Relaxed crystal structures

IrAlSi (Pnma), relaxed in r2SCAN:
{"group": "Pnma", "cell": {"a": 8.141, "b": 4.095, "c": 5.676}, "sites": [["Ir", "4c", 0.1202, 0.25, -0.0258], ["Al", "4c", 0.8814, 0.25, 0.2964], ["Si", "4c", 0.8505, 0.25, 0.7799]]}

FeSi2 (Pnma), relaxed in r2SCAN:
{"group": "Pnma", "cell": {"a": 7.931, "b": 3.71, "c": 5.041}, "sites": [["Fe", "4c", 0.0916, 0.25, 0.8155], ["Si", "4c", 0.8847, 0.25, 0.4703], ["Si", "4c", 0.8245, 0.25, 0.9481]]}

SrCaSi (Pnma), relaxed in r2SCAN:
{"group": "Pnma", "cell": {"a": 10.461, "b": 5.226, "c": 7.405}, "sites": [["Ca", "4c", 0.3792, 0.25, 0.0122], ["Sr", "4c", 0.3722, 0.25, 0.5133], ["Si", "4c", 0.1248, 0.25, 0.2644]]}

FeBeSi (Pnma), relaxed in r2SCAN:
{"group": "Pnma", "cell": {"a": 5.561, "b": 2.789, "c": 7.418}, "sites": [["Fe", "4c", 0.1253, 0.25, 0.2351], ["Be", "4c", 0.1004, 0.25, 0.5928], ["Si", "4c", 0.1518, 0.25, 0.9152]]}

OsBeSi (Pnma), relaxed in r2SCAN:
{"group": "Pnma", "cell": {"a": 5.955, "b": 2.995, "c": 7.641}, "sites": [["Os", "4c", 0.1246, 0.25, 0.2411], ["Be", "4c", 0.1061, 0.25, 0.5856], ["Si", "4c", 0.1489, 0.25, 0.9193]]}

MnAlSi (Pnma), relaxed in r2SCAN:
{"group": "Pnma", "cell": {"a": 6.012, "b": 3.022, "c": 7.815}, "sites": [["Mn", "4c", 0.1237, 0.25, 0.2445], ["Al", "4c", 0.1272, 0.25, 0.5878], ["Si", "4c", 0.125, 0.25, 0.9049]]}

MnGaSi (Pnma), relaxed in r2SCAN:
{"group": "Pnma", "cell": {"a": 6.128, "b": 3.054, "c": 7.738}, "sites": [["Mn", "4c", 0.1245, 0.25, 0.2436], ["Ga", "4c", 0.1277, 0.25, 0.5832], ["Si", "4c", 0.1205, 0.25, 0.9052]]}

LiCoSi (Pnma), relaxed in r2SCAN:
{"group": "Pnma", "cell": {"a": 5.66, "b": 2.961, "c": 7.769}, "sites": [["Co", "4c", 0.1327, 0.25, 0.2208], ["Li", "4c", 0.1002, 0.25, 0.5834], ["Si", "4c", 0.1339, 0.25, 0.9012]]}
